Relaxed point defects in BaLa2O4 (Pnma)

Each is one defect in a periodic cell, named by the atoms that it adds and removes. Nearby atoms may have rearranged, and its site needn't be the most stable one. Unless it was free, the lattice is the bulk crystal's, which may come from another functional.

O in place of one La atom (Ba12La23O49, charge +1, atomic moments summing to 1.7 μB), loosely relaxed in r2SCAN:
84
Lattice="10.7143 0 0 0 11.1082 0 0 0 12.6512" pbc="T T T"
O 8.751 0.916 0.216
O 1.396 6.541 0.161
O 1.442 3.106 0.419
O 4.724 2.807 0.993
O 4.674 6.503 0.97
O 4.712 10.156 1.009
La 6.413 0.943 1.349
La 6.303 4.625 1.435
La 6.279 8.313 1.448
La 9.95 2.791 1.477
La 9.978 6.519 1.455
La 9.813 10.234 1.472
Ba 2.765 1.089 1.775
Ba 2.757 4.734 1.928
Ba 2.765 8.355 1.93
O 7.707 6.507 2.242
O 7.673 2.85 2.349
O 7.708 10.117 2.382
O 0.087 0.898 2.615
O 0.006 8.387 2.669
O 10.557 4.686 2.788
O 5.332 0.942 3.599
O 5.263 4.665 3.598
O 5.204 8.308 3.581
O 2.33 2.801 4.089
O 2.3 6.509 4.093
O 2.336 10.166 4.084
Ba 8.004 0.93 4.492
Ba 8.049 4.658 4.468
Ba 8.031 8.328 4.536
La 0.946 0.916 4.868
La 4.602 2.783 4.87
La 0.896 4.633 4.898
La 4.571 6.486 4.936
La 0.902 8.339 4.918
La 4.584 10.201 4.864
O 9.976 2.762 5.234
O 9.984 10.182 5.304
O 9.99 6.508 5.366
O 6.768 2.782 6.197
O 6.678 6.48 6.2
O 6.725 10.169 6.178
O 3.962 0.931 6.497
O 3.977 4.615 6.55
O 3.986 8.334 6.555
O 0.638 0.953 7.235
O 0.656 4.564 7.287
O 0.704 8.33 7.312
La 9.651 2.748 7.553
La 9.786 6.469 7.741
La 9.757 10.198 7.674
La 6.082 0.913 7.791
La 6.097 4.607 7.827
La 6.107 8.336 7.825
Ba 2.564 2.778 8.142
Ba 2.654 6.457 8.181
Ba 2.591 10.162 8.175
O 8.368 0.937 8.565
O 8.392 4.595 8.599
O 8.407 8.318 8.584
O 5.242 2.72 9.048
O 5.471 6.466 9.114
O 5.295 10.212 9.051
O 0.079 2.845 9.762
O 0.035 10.082 9.804
O 0.138 6.441 9.914
O 3.061 4.631 10.415
O 3.072 8.287 10.375
O 2.687 0.72 10.728
Ba 8.082 2.713 10.841
Ba 8.028 6.453 10.814
Ba 8.129 10.226 10.806
La 0.788 8.286 11.088
La 4.476 2.838 11.295
La 0.85 4.571 11.323
La 4.439 6.471 11.254
La 4.553 10.073 11.301
O 1.539 0.326 11.455
O 5.954 0.936 11.608
O 6.081 4.558 11.649
O 6.142 8.332 11.674
O 9.449 8.422 12.437
O 1.883 10.406 12.399
O 9.37 4.601 12.454

O in place of one La atom (Ba12La23O49, charge -1), loosely relaxed in r2SCAN:
84
Lattice="10.7143 0 0 0 11.1082 0 0 0 12.6512" pbc="T T T"
O 1.293 2.795 0.181
O 1.301 6.483 0.161
O 1.297 10.209 0.234
O 4.644 2.831 0.955
O 4.662 6.491 0.96
O 4.659 10.145 0.958
La 9.856 2.861 1.34
La 6.176 0.946 1.44
La 6.283 4.658 1.378
La 6.282 8.354 1.396
La 9.901 10.169 1.422
La 9.953 6.496 1.486
Ba 2.717 4.633 1.732
Ba 2.717 8.356 1.832
O 7.63 2.787 2.186
O 7.684 6.483 2.198
O 7.656 10.23 2.247
Ba 2.539 0.971 2.278
O 10.567 4.598 2.737
O 10.559 8.373 2.734
O 10.489 1.171 3.086
O 5.083 0.912 3.547
O 5.455 4.664 3.645
O 5.298 8.309 3.591
O 2.562 3.142 3.862
O 2.414 9.956 3.905
O 2.285 6.498 4.06
Ba 8.061 4.538 4.439
O 0.03 1.398 4.531
Ba 8.006 8.171 4.487
Ba 8.117 0.677 4.551
La 1.022 4.629 4.834
La 4.624 2.799 4.869
La 4.553 6.469 4.858
La 0.861 8.472 4.91
La 4.525 10.154 4.892
O 10.007 2.59 5.021
O 10.012 6.396 5.332
O 9.72 9.821 5.458
O 6.82 2.761 6.125
O 6.722 6.441 6.154
O 6.637 10.159 6.16
O 4.016 4.633 6.519
O 4.018 8.304 6.535
O 4.101 0.956 6.572
O 0.714 4.518 7.251
O 0.798 8.335 7.347
O 0.702 0.926 7.709
La 9.824 6.45 7.684
La 6.172 0.917 7.779
La 9.9 2.669 7.785
La 6.185 4.626 7.766
La 6.16 8.332 7.775
La 9.865 10.148 7.753
Ba 2.714 2.74 8.091
Ba 2.681 6.483 8.146
Ba 2.688 10.218 8.141
O 8.425 0.909 8.578
O 8.445 4.618 8.563
O 8.422 8.279 8.594
O 5.489 2.781 9.083
O 5.454 6.47 9.058
O 5.5 10.178 9.103
O 0.108 6.481 9.888
O 10.637 2.803 10.001
O 10.687 10.142 10.048
O 3.058 0.926 10.393
O 3.043 4.628 10.422
O 3.055 8.348 10.421
Ba 7.975 2.794 10.774
Ba 8.041 6.502 10.788
Ba 8.014 10.206 10.803
La 0.791 0.921 11.191
La 4.432 2.775 11.239
La 0.772 4.64 11.172
La 4.48 6.488 11.225
La 0.793 8.333 11.203
La 4.455 10.197 11.255
O 6.091 4.652 11.634
O 6.069 0.942 11.692
O 6.109 8.319 11.656
O 9.384 0.926 12.52
O 9.321 4.655 12.479
O 9.337 8.402 12.547

O in place of one La atom (Ba12La23O49, charge -3), loosely relaxed in r2SCAN:
84
Lattice="10.7143 0 0 0 11.1082 0 0 0 12.6512" pbc="T T T"
O 1.339 2.785 0.137
O 1.341 10.139 0.14
O 1.326 6.459 0.191
O 4.669 2.848 0.934
O 4.668 6.47 0.926
O 4.671 10.082 0.946
La 9.892 2.757 1.33
La 6.292 4.619 1.338
La 9.89 10.166 1.318
La 6.298 8.307 1.368
La 6.161 0.914 1.475
La 9.952 6.465 1.492
Ba 2.728 4.61 1.78
Ba 2.714 8.341 1.805
O 7.621 2.759 2.172
O 7.679 6.462 2.214
O 7.634 10.183 2.223
Ba 2.388 0.927 2.304
O 10.441 0.904 2.579
O 10.566 4.554 2.728
O 10.571 8.369 2.705
O 4.967 0.909 3.479
O 5.348 4.674 3.563
O 5.317 8.283 3.565
O 2.522 3.097 3.863
O 2.468 9.878 3.912
O 2.267 6.451 4.063
Ba 7.962 4.733 4.412
Ba 8.637 0.873 4.47
Ba 8.021 8.333 4.477
La 4.613 2.792 4.817
La 4.514 6.473 4.85
La 4.587 10.155 4.838
La 0.943 4.515 4.875
La 0.882 8.424 4.89
O 9.992 6.478 5.321
O 9.63 3.153 5.404
O 9.839 9.901 5.472
O 0.047 2.192 5.629
O 6.671 2.808 6.129
O 6.702 6.468 6.126
O 6.687 10.136 6.124
O 4.099 0.91 6.534
O 4.012 4.622 6.498
O 4.035 8.296 6.506
O 0.79 4.624 7.344
O 0.823 8.325 7.36
La 6.216 0.911 7.677
La 9.835 6.445 7.67
La 6.169 4.6 7.75
La 6.175 8.323 7.751
La 9.925 10.165 7.787
La 9.942 2.714 7.852
O 0.804 0.837 8.116
Ba 2.739 2.697 8.073
Ba 2.776 10.168 8.129
Ba 2.675 6.445 8.151
O 8.433 8.287 8.541
O 8.438 0.918 8.552
O 8.426 4.631 8.558
O 5.455 6.466 9.034
O 5.485 2.738 9.061
O 5.516 10.185 9.075
O 0.101 6.454 9.89
O 10.609 2.846 10.077
O 10.572 10.045 10.103
O 3.087 0.901 10.407
O 3.062 4.612 10.394
O 3.067 8.325 10.394
Ba 7.966 2.752 10.785
Ba 8.069 6.462 10.768
Ba 7.978 10.167 10.769
La 0.763 0.883 11.044
La 4.422 2.744 11.24
La 0.791 4.626 11.212
La 4.491 6.472 11.202
La 0.789 8.285 11.213
La 4.443 10.182 11.259
O 6.089 4.631 11.606
O 6.097 8.295 11.625
O 6.034 0.912 11.719
O 9.343 0.909 12.338
O 9.307 4.668 12.451
O 9.303 8.243 12.462

O in place of one La atom (Ba12La23O49, charge -5), relaxed in r2SCAN:
84
Lattice="10.7143 0 0 0 11.1082 0 0 0 12.6512" pbc="T T T"
O 1.326 2.9 0.021
O 1.327 10.06 0.021
O 1.454 6.481 0.066
O 4.769 2.892 0.871
O 4.693 6.479 0.924
O 4.767 10.066 0.87
La 6.349 4.649 1.312
La 6.348 8.31 1.312
La 6.09 0.925 1.422
La 9.996 2.771 1.368
La 10.057 6.48 1.37
La 9.994 10.19 1.363
Ba 2.749 4.454 1.789
Ba 2.747 8.507 1.792
O 7.683 2.808 2.049
O 7.683 10.149 2.048
O 7.773 6.48 2.174
O 0.016 4.625 2.624
O 0.013 8.336 2.624
O 10.312 0.924 2.676
O 5.365 4.644 3.513
O 5.365 8.317 3.514
O 5.508 0.926 3.681
O 2.39 6.482 3.98
O 2.468 3.071 4.073
O 2.467 9.891 4.073
Ba 8.207 0.926 4.332
Ba 8.083 4.646 4.414
Ba 8.082 8.316 4.414
Ba 1.13 0.927 4.717
La 4.655 2.792 4.833
La 4.611 6.482 4.789
La 4.654 10.168 4.834
La 0.959 4.667 4.884
La 0.958 8.296 4.885
O 9.998 3.077 5.256
O 9.974 6.482 5.273
O 9.998 9.885 5.259
O 6.684 2.977 6.083
O 6.759 6.481 6.093
O 6.684 9.984 6.085
O 4.077 0.927 6.43
O 4.051 4.683 6.489
O 4.05 8.278 6.49
O 8.673 0.927 6.7
O 0.836 4.689 7.291
O 0.836 8.27 7.292
O 0.861 0.927 7.379
La 9.816 2.688 7.618
La 9.814 10.274 7.621
La 6.452 0.927 7.675
La 6.174 4.63 7.749
La 9.851 6.48 7.666
La 6.173 8.331 7.749
Ba 2.714 2.75 8.102
Ba 2.731 6.479 8.107
Ba 2.711 10.209 8.105
O 8.45 4.641 8.534
O 8.449 8.319 8.537
O 5.55 2.737 9.017
O 5.458 6.48 9.045
O 5.548 10.223 9.016
O 8.297 0.922 9.178
O 0.186 2.765 9.845
O 0.07 6.481 9.838
O 0.188 10.196 9.843
O 3.124 0.928 10.319
O 3.112 4.613 10.315
O 3.113 8.346 10.315
Ba 8.062 6.479 10.732
Ba 8.069 2.78 10.819
Ba 8.067 10.177 10.823
La 0.82 4.623 11.092
La 0.82 8.338 11.091
La 0.871 0.925 11.181
La 4.51 2.769 11.174
La 4.444 6.478 11.224
La 4.509 10.193 11.173
O 6.105 4.684 11.569
O 6.103 8.275 11.569
O 6.049 0.926 11.684
O 9.478 0.928 12.393
O 9.394 4.696 12.385
O 9.395 8.262 12.383

O in place of one La atom (Ba12La23O49, charge -2, atomic moments summing to 0.9 μB), loosely relaxed in r2SCAN:
84
Lattice="10.7143 0 0 0 11.1082 0 0 0 12.6512" pbc="T T T"
O 1.328 6.476 0.145
O 1.32 2.795 0.173
O 1.314 10.143 0.159
O 4.662 2.853 0.932
O 4.667 6.473 0.929
O 4.66 10.091 0.941
La 6.288 4.62 1.347
La 9.865 2.767 1.379
La 6.278 8.321 1.375
La 9.866 10.158 1.372
La 6.126 0.921 1.477
La 9.959 6.461 1.461
Ba 2.73 4.61 1.771
Ba 2.71 8.344 1.802
O 7.606 2.754 2.193
O 7.689 6.469 2.184
O 7.614 10.193 2.243
Ba 2.349 0.924 2.419
O 10.412 0.907 2.607
O 10.568 8.34 2.707
O 10.529 4.573 2.755
O 4.972 0.907 3.51
O 5.364 4.679 3.583
O 5.314 8.279 3.582
O 2.53 3.118 3.875
O 2.473 9.864 3.94
O 2.267 6.446 4.073
Ba 7.987 4.689 4.417
Ba 8.549 0.817 4.475
Ba 8.008 8.273 4.457
La 4.623 2.797 4.832
La 0.957 4.547 4.881
La 4.519 6.47 4.861
La 0.881 8.411 4.888
La 4.594 10.149 4.863
O 9.999 6.446 5.339
O 9.686 3.044 5.372
O 9.81 9.864 5.452
O 0.091 2.128 5.586
O 6.712 2.81 6.137
O 6.711 6.465 6.138
O 6.712 10.129 6.15
O 4.013 4.621 6.525
O 4.032 8.302 6.543
O 4.092 0.92 6.551
O 0.761 4.601 7.341
O 0.784 8.325 7.346
La 6.196 0.913 7.701
La 9.84 6.44 7.676
La 9.8 10.102 7.728
O 0.751 0.88 7.772
La 6.176 4.616 7.757
La 6.162 8.317 7.771
La 9.866 2.762 7.852
Ba 2.75 2.745 8.091
Ba 2.738 10.159 8.141
Ba 2.666 6.458 8.155
O 8.439 0.917 8.55
O 8.438 4.622 8.588
O 8.437 8.286 8.581
O 5.449 6.464 9.044
O 5.487 2.756 9.057
O 5.521 10.182 9.078
O 0.122 6.46 9.875
O 0.082 10.181 9.93
O 10.711 2.773 10.006
O 3.076 0.913 10.365
O 3.058 4.608 10.393
O 3.065 8.333 10.378
Ba 7.988 2.747 10.817
Ba 8.05 6.473 10.772
Ba 8.008 10.192 10.766
La 0.835 0.912 11.238
La 4.444 2.758 11.233
La 0.785 4.625 11.194
La 4.472 6.477 11.209
La 0.781 8.32 11.167
La 4.461 10.179 11.248
O 6.091 4.635 11.61
O 6.099 8.31 11.626
O 6.047 0.912 11.706
O 9.36 0.898 12.357
O 9.322 4.651 12.427
O 9.332 8.295 12.407

O in place of one La atom (Ba12La23O49, charge -4, atomic moments summing to 0.9 μB), relaxed in r2SCAN:
84
Lattice="10.7143 0 0 0 11.1082 0 0 0 12.6512" pbc="T T T"
O 1.325 2.899 0.039
O 1.323 10.06 0.038
O 1.429 6.479 0.078
O 4.776 2.889 0.868
O 4.706 6.479 0.902
O 4.775 10.07 0.868
La 6.357 4.648 1.306
La 6.354 8.312 1.306
La 6.108 0.925 1.42
La 9.983 2.767 1.374
La 10.04 6.479 1.369
La 9.982 10.194 1.377
Ba 2.748 4.458 1.779
Ba 2.746 8.502 1.778
O 7.68 2.799 2.072
O 7.679 10.158 2.073
O 7.771 6.481 2.17
O 10.69 4.625 2.639
O 10.69 8.334 2.638
O 10.284 0.926 2.693
O 5.369 4.657 3.508
O 5.367 8.304 3.509
O 5.527 0.927 3.681
O 2.365 6.482 4.005
O 2.456 3.083 4.056
O 2.457 9.878 4.056
Ba 8.214 0.926 4.399
Ba 8.078 4.643 4.41
Ba 8.076 8.318 4.41
Ba 1.147 0.925 4.705
La 4.65 2.807 4.789
La 4.599 6.479 4.792
La 4.65 10.156 4.79
La 0.941 4.662 4.871
La 0.94 8.301 4.871
O 9.976 3.019 5.29
O 9.973 6.481 5.288
O 9.974 9.941 5.291
O 6.659 2.95 6.062
O 6.761 6.48 6.095
O 6.659 10.01 6.064
O 4.083 0.929 6.439
O 4.056 4.677 6.491
O 4.057 8.283 6.491
O 8.586 0.928 6.891
O 0.825 4.672 7.288
O 0.825 8.29 7.288
O 0.863 0.927 7.371
La 6.281 0.926 7.635
La 9.895 2.745 7.655
La 6.182 4.629 7.732
La 9.844 6.481 7.67
La 6.182 8.332 7.733
La 9.893 10.217 7.655
Ba 2.73 2.759 8.109
Ba 2.73 6.481 8.102
Ba 2.73 10.202 8.106
O 8.466 4.627 8.533
O 8.466 8.333 8.535
O 8.398 0.923 8.995
O 5.544 2.734 9.005
O 5.473 6.48 9.029
O 5.542 10.228 9.005
O 0.093 6.479 9.83
O 0.182 2.759 9.87
O 0.184 10.202 9.87
O 3.14 0.926 10.32
O 3.12 4.615 10.324
O 3.119 8.347 10.324
Ba 8.064 6.48 10.726
Ba 8.084 2.784 10.809
Ba 8.083 10.175 10.811
La 0.826 4.624 11.106
La 0.826 8.334 11.106
La 0.903 0.927 11.22
La 4.519 2.771 11.179
La 4.468 6.481 11.206
La 4.521 10.189 11.18
O 6.133 4.663 11.555
O 6.133 8.297 11.555
O 6.098 0.927 11.652
O 9.463 0.926 12.365
O 9.371 4.674 12.37
O 9.37 8.284 12.371

Ba in place of one O atom (Ba13La24O47, charge +2), loosely relaxed in r2SCAN:
84
Lattice="10.7143 0 0 0 11.1082 0 0 0 12.6512" pbc="T T T"
O 1.378 6.479 0.19
O 1.38 2.87 0.362
O 1.38 10.091 0.366
O 4.692 2.754 0.928
O 4.693 10.206 0.927
O 4.642 6.479 0.975
La 6.376 0.925 1.286
La 6.265 4.634 1.348
La 6.266 8.325 1.347
La 9.941 6.479 1.421
La 9.878 2.859 1.588
La 9.879 10.1 1.591
Ba 2.906 0.926 1.931
Ba 2.711 4.647 1.855
Ba 2.71 8.312 1.856
O 7.66 6.479 2.222
O 7.631 2.8 2.285
O 7.63 10.158 2.284
O 10.641 0.927 2.69
O 10.632 4.688 2.791
O 10.639 8.27 2.787
O 5.29 0.926 3.517
O 5.299 4.62 3.558
O 5.298 8.34 3.558
O 2.416 2.753 4.107
O 2.319 6.48 4.101
O 2.415 10.207 4.108
Ba 8.074 0.927 4.396
Ba 8.054 4.716 4.395
Ba 8.053 8.242 4.394
La 0.951 0.926 4.738
La 4.68 2.778 4.804
La 4.592 6.48 4.827
La 4.679 10.181 4.804
La 0.944 4.639 4.914
La 0.943 8.321 4.915
O 9.974 2.802 5.14
O 9.97 10.155 5.134
O 10.038 6.481 5.397
O 6.689 6.48 6.122
O 7.038 2.841 6.272
O 7.037 10.117 6.271
O 4.209 0.928 6.48
O 4.037 4.63 6.452
O 4.037 8.328 6.451
O 0.638 4.515 7.292
O 0.637 8.45 7.292
La 9.394 2.973 7.372
La 9.391 9.989 7.367
La 6.196 0.925 7.827
La 6.129 4.689 7.793
La 9.868 6.482 7.774
La 6.13 8.27 7.792
Ba 2.878 2.97 7.969
Ba 2.878 9.984 7.97
Ba 2.626 6.478 8.228
O 8.58 0.926 8.403
O 8.364 4.722 8.578
O 8.365 8.241 8.58
Ba 0.589 0.924 8.948
O 5.393 2.779 8.991
O 5.299 6.479 9.026
O 5.394 10.179 8.991
O 0.2 6.481 9.888
O 10.553 2.784 10.221
O 10.555 10.177 10.229
O 3.019 4.603 10.339
O 3.019 8.356 10.337
O 2.87 0.925 10.503
Ba 8.052 2.798 10.847
Ba 7.997 6.479 10.833
Ba 8.052 10.16 10.847
La 4.429 2.776 11.203
La 0.775 4.621 11.225
La 0.776 8.338 11.228
La 4.43 10.183 11.203
La 4.397 6.48 11.254
O 6.053 0.926 11.566
O 6.036 4.662 11.615
O 6.036 8.297 11.615
La 0.781 0.925 11.871
O 9.307 4.638 12.519
O 9.308 8.319 12.521
O 9.194 0.926 12.65

Ba in place of one O atom (Ba13La24O47, charge +4), loosely relaxed in r2SCAN:
84
Lattice="10.7143 0 0 0 11.1082 0 0 0 12.6512" pbc="T T T"
O 1.206 2.782 0.192
O 1.323 6.484 0.24
O 1.197 10.193 0.197
La 6.98 0.941 0.639
O 4.802 2.493 1.012
O 4.776 10.404 0.99
O 4.689 6.48 1.074
La 6.277 8.36 1.44
Ba 2.375 0.942 1.511
La 9.924 2.851 1.541
La 6.272 4.572 1.454
La 9.905 6.484 1.514
La 9.917 10.123 1.54
Ba 2.708 4.614 1.885
Ba 2.709 8.363 1.885
O 7.587 2.571 2.294
O 7.597 6.477 2.322
O 7.564 10.395 2.287
O 10.651 0.93 2.718
O 10.643 4.643 2.775
O 10.637 8.332 2.773
Ba 5.158 0.799 2.985
O 5.221 4.478 3.626
O 5.216 8.525 3.634
O 2.459 2.704 3.972
O 2.354 6.49 4.031
O 2.489 10.281 3.975
Ba 8.283 0.941 4.547
Ba 8.013 4.625 4.55
Ba 8.002 8.357 4.551
La 4.617 6.485 4.755
La 1.071 0.932 4.889
La 0.904 4.674 4.935
La 0.891 8.291 4.933
O 10.078 2.792 5.293
La 4.41 3.018 5.275
O 10.025 6.486 5.349
O 10.073 10.179 5.291
La 4.382 9.918 5.351
O 6.659 2.731 6.074
O 6.665 6.488 6.121
O 6.648 10.24 6.064
O 3.955 0.931 6.412
O 3.928 4.776 6.563
O 3.921 8.145 6.602
O 0.76 0.927 7.284
O 0.721 4.64 7.301
O 0.72 8.326 7.299
La 9.843 2.772 7.659
La 9.841 10.194 7.658
La 6.145 0.928 7.829
La 6.146 4.686 7.841
La 9.813 6.484 7.77
La 6.15 8.261 7.857
Ba 2.629 6.469 8.238
Ba 2.572 2.789 8.32
Ba 2.555 10.166 8.338
O 8.434 0.927 8.477
O 8.395 4.605 8.516
O 8.396 8.36 8.521
O 5.285 10.126 8.945
O 5.295 2.832 8.96
O 5.524 6.471 9.191
O 0.11 2.81 9.866
O 0.111 10.154 9.868
O 10.708 6.484 9.981
O 2.953 0.923 10.512
O 3.043 4.623 10.529
O 3.04 8.331 10.527
Ba 8.083 2.919 10.618
Ba 8.087 10.046 10.626
Ba 7.997 6.477 10.905
La 0.643 0.93 11.113
O 6.182 0.921 11.186
La 4.459 2.774 11.227
La 4.464 10.175 11.215
La 0.751 4.647 11.267
La 4.425 6.476 11.328
La 0.751 8.317 11.272
O 6.056 4.548 11.737
O 6.063 8.398 11.722
O 9.142 0.938 12.436
O 9.288 4.613 12.545
O 9.283 8.352 12.548

Ba in place of one O atom (Ba13La24O47, charge -2, atomic moments summing to 1 μB), loosely relaxed in r2SCAN:
84
Lattice="10.7143 0 0 0 11.1082 0 0 0 12.6512" pbc="T T T"
O 1.307 2.821 0.195
O 1.384 6.48 0.18
O 1.322 10.149 0.182
O 4.628 2.859 1.049
O 4.601 6.483 1.062
O 4.617 10.122 1.058
La 9.944 2.785 1.419
La 9.94 6.481 1.432
La 9.947 10.173 1.42
La 6.247 0.934 1.459
La 6.271 4.662 1.479
La 6.26 8.317 1.491
Ba 2.671 0.935 1.749
Ba 2.679 4.644 1.881
Ba 2.683 8.33 1.895
O 7.662 2.808 2.215
O 7.669 10.16 2.205
O 7.675 6.494 2.281
O 10.602 0.922 2.722
O 10.651 4.633 2.69
O 10.675 8.328 2.681
O 5.285 0.915 3.633
O 5.28 4.652 3.635
O 5.26 8.354 3.656
O 2.31 2.792 4.045
O 2.306 6.475 4.046
O 2.311 10.175 4.091
Ba 8.13 0.92 4.366
Ba 8.025 4.642 4.486
Ba 8.012 8.316 4.508
La 0.909 0.933 4.875
La 4.552 2.784 4.907
La 0.869 4.642 4.882
La 4.554 6.491 4.938
La 0.862 8.306 4.884
La 4.54 10.203 4.954
O 9.988 2.839 5.235
O 9.91 6.47 5.238
O 9.985 10.108 5.236
O 6.798 2.877 6.127
O 6.785 10.096 6.144
O 6.71 6.482 6.202
O 4.055 1.009 6.437
O 3.968 4.656 6.541
O 3.943 8.267 6.531
O 0.59 0.915 7.202
O 0.592 4.73 7.225
O 0.549 8.198 7.214
La 6.677 0.935 7.529
La 9.686 2.746 7.619
La 9.667 10.192 7.631
La 9.688 6.468 7.674
La 6.099 4.621 7.844
La 6.062 8.366 7.877
Ba 2.211 9.946 8.042
Ba 2.264 2.97 8.085
Ba 2.583 6.462 8.212
O 8.366 4.62 8.58
O 8.35 8.308 8.553
O 8.537 0.934 8.874
Ba 4.13 0.854 9.049
O 5.881 2.744 9.213
O 5.545 6.479 9.182
O 5.957 10.193 9.309
O 0.117 2.81 9.837
O 0.056 10.124 9.846
O 0.101 6.475 9.877
O 3.082 4.692 10.397
O 3.072 8.221 10.373
Ba 8.051 2.772 10.801
Ba 8.019 6.489 10.794
Ba 8.062 10.192 10.833
La 0.724 0.909 11.109
La 0.795 4.626 11.197
La 0.805 8.326 11.191
La 4.425 6.494 11.308
La 4.552 2.927 11.356
La 4.528 10.062 11.377
O 6.06 0.95 11.807
O 6.096 4.685 11.762
O 6.072 8.289 11.787
O 9.42 0.93 12.459
O 9.385 4.667 12.453
O 9.39 8.286 12.458

Ba in place of one O atom (Ba13La24O47, charge +3, atomic moments summing to 0.6 μB), loosely relaxed in r2SCAN:
84
Lattice="10.7143 0 0 0 11.1082 0 0 0 12.6512" pbc="T T T"
O 1.269 2.772 0.21
O 1.259 10.207 0.217
O 1.321 6.483 0.251
La 6.997 0.941 0.567
O 4.844 2.501 0.961
O 4.804 10.392 0.964
O 4.676 6.481 1.05
La 6.261 4.565 1.444
La 6.267 8.363 1.433
La 9.945 2.838 1.535
La 9.891 6.486 1.503
La 9.941 10.143 1.537
Ba 2.463 0.946 1.582
Ba 2.698 4.636 1.891
Ba 2.709 8.363 1.898
O 7.612 2.578 2.277
O 7.595 6.47 2.299
O 7.594 10.377 2.274
O 10.676 0.935 2.74
O 10.606 4.651 2.776
O 10.59 8.327 2.776
Ba 5.356 0.824 2.994
O 5.192 4.514 3.601
O 5.197 8.478 3.616
O 2.354 2.796 4.02
O 2.323 6.488 4.024
O 2.363 10.165 4.028
Ba 8.005 4.637 4.527
Ba 7.983 8.367 4.532
Ba 8.304 0.952 4.592
La 4.586 6.481 4.769
La 1.062 0.926 4.911
La 0.895 4.664 4.938
La 0.87 8.293 4.933
La 4.407 2.922 5.199
O 10.06 2.791 5.316
La 4.372 10.008 5.278
O 10.048 10.185 5.314
O 9.972 6.481 5.362
O 6.641 2.731 6.076
O 6.649 6.487 6.101
O 6.628 10.254 6.059
O 3.918 4.698 6.544
O 3.912 8.213 6.593
O 3.879 0.929 6.673
O 0.726 0.928 7.289
O 0.712 4.651 7.313
O 0.706 8.316 7.31
La 9.849 2.773 7.679
La 9.844 10.196 7.678
La 6.131 4.67 7.794
La 9.805 6.484 7.767
La 6.13 8.265 7.823
La 6.109 0.926 7.867
Ba 2.63 6.47 8.226
Ba 2.598 2.783 8.294
Ba 2.579 10.168 8.323
O 8.434 0.929 8.47
O 8.384 4.61 8.521
O 8.385 8.355 8.524
O 5.334 2.859 8.996
O 5.32 10.097 8.981
O 5.489 6.467 9.145
O 0.099 2.806 9.892
O 0.105 10.157 9.894
O 0.006 6.486 9.986
O 2.981 0.923 10.502
O 3.043 4.636 10.521
O 3.041 8.323 10.523
Ba 8.076 2.925 10.607
Ba 8.083 10.033 10.616
Ba 8 6.473 10.884
La 0.69 0.929 11.134
O 6.181 0.918 11.128
La 4.455 2.782 11.219
La 4.461 10.171 11.219
La 0.762 4.648 11.261
La 4.435 6.476 11.313
La 0.762 8.316 11.273
O 6.07 4.571 11.727
O 6.079 8.376 11.712
O 9.207 0.938 12.439
O 9.311 4.606 12.526
O 9.306 8.358 12.532

Ba in place of one O atom (Ba13La24O47, charge +1, atomic moments summing to 0.6 μB), loosely relaxed in r2SCAN:
84
Lattice="10.7143 0 0 0 11.1082 0 0 0 12.6512" pbc="T T T"
O 9.179 0.928 0.018
O 1.372 6.476 0.191
O 1.369 2.865 0.366
O 1.37 10.096 0.368
O 4.694 2.759 0.933
O 4.695 10.203 0.929
O 4.641 6.478 0.979
La 6.383 0.927 1.29
La 6.273 4.635 1.349
La 6.272 8.324 1.349
La 9.942 6.48 1.418
La 9.882 2.855 1.593
La 9.882 10.103 1.594
Ba 2.898 0.928 1.927
Ba 2.707 4.647 1.853
Ba 2.707 8.312 1.852
O 7.665 6.479 2.229
O 7.636 2.803 2.292
O 7.635 10.155 2.29
O 10.633 0.925 2.706
O 10.634 4.691 2.787
O 10.641 8.269 2.784
O 5.295 0.925 3.495
O 5.31 4.621 3.545
O 5.303 8.339 3.541
O 2.399 2.751 4.104
O 2.318 6.483 4.08
O 2.404 10.208 4.098
Ba 8.067 0.927 4.406
Ba 8.052 4.714 4.4
Ba 8.052 8.244 4.399
La 0.938 0.923 4.768
La 4.67 2.775 4.808
La 4.595 6.479 4.816
La 4.67 10.184 4.806
La 0.941 4.646 4.912
La 0.943 8.326 4.918
O 9.967 2.819 5.13
O 9.959 10.138 5.122
O 10.031 6.486 5.386
O 6.697 6.481 6.116
O 7.029 2.846 6.259
O 7.039 10.112 6.263
O 4.285 0.929 6.408
O 4.051 4.639 6.413
O 4.053 8.314 6.413
O 0.624 4.528 7.279
O 0.624 8.434 7.285
La 9.38 2.973 7.368
La 9.385 9.997 7.365
La 6.188 0.927 7.821
La 6.123 4.685 7.781
La 9.863 6.481 7.772
La 6.123 8.276 7.781
Ba 2.87 2.961 7.986
Ba 2.878 9.995 7.979
Ba 2.652 6.48 8.215
O 8.555 0.93 8.396
O 8.35 4.728 8.594
O 8.353 8.237 8.578
Ba 0.623 0.901 8.915
O 5.416 2.784 9.004
O 5.323 6.48 9.033
O 5.424 10.179 9.009
O 0.17 6.48 9.9
O 10.549 2.778 10.232
O 10.523 10.168 10.253
O 3.026 4.611 10.379
O 3.027 8.346 10.38
O 2.902 0.932 10.59
Ba 8.051 2.795 10.836
Ba 7.995 6.479 10.832
Ba 8.039 10.16 10.841
La 4.434 2.778 11.211
La 0.774 4.611 11.219
La 0.773 8.345 11.223
La 4.43 10.186 11.208
La 4.398 6.481 11.259
O 6.063 0.93 11.577
O 6.048 4.662 11.624
O 6.044 8.296 11.624
La 0.766 0.925 11.837
O 9.306 4.635 12.524
O 9.304 8.318 12.529
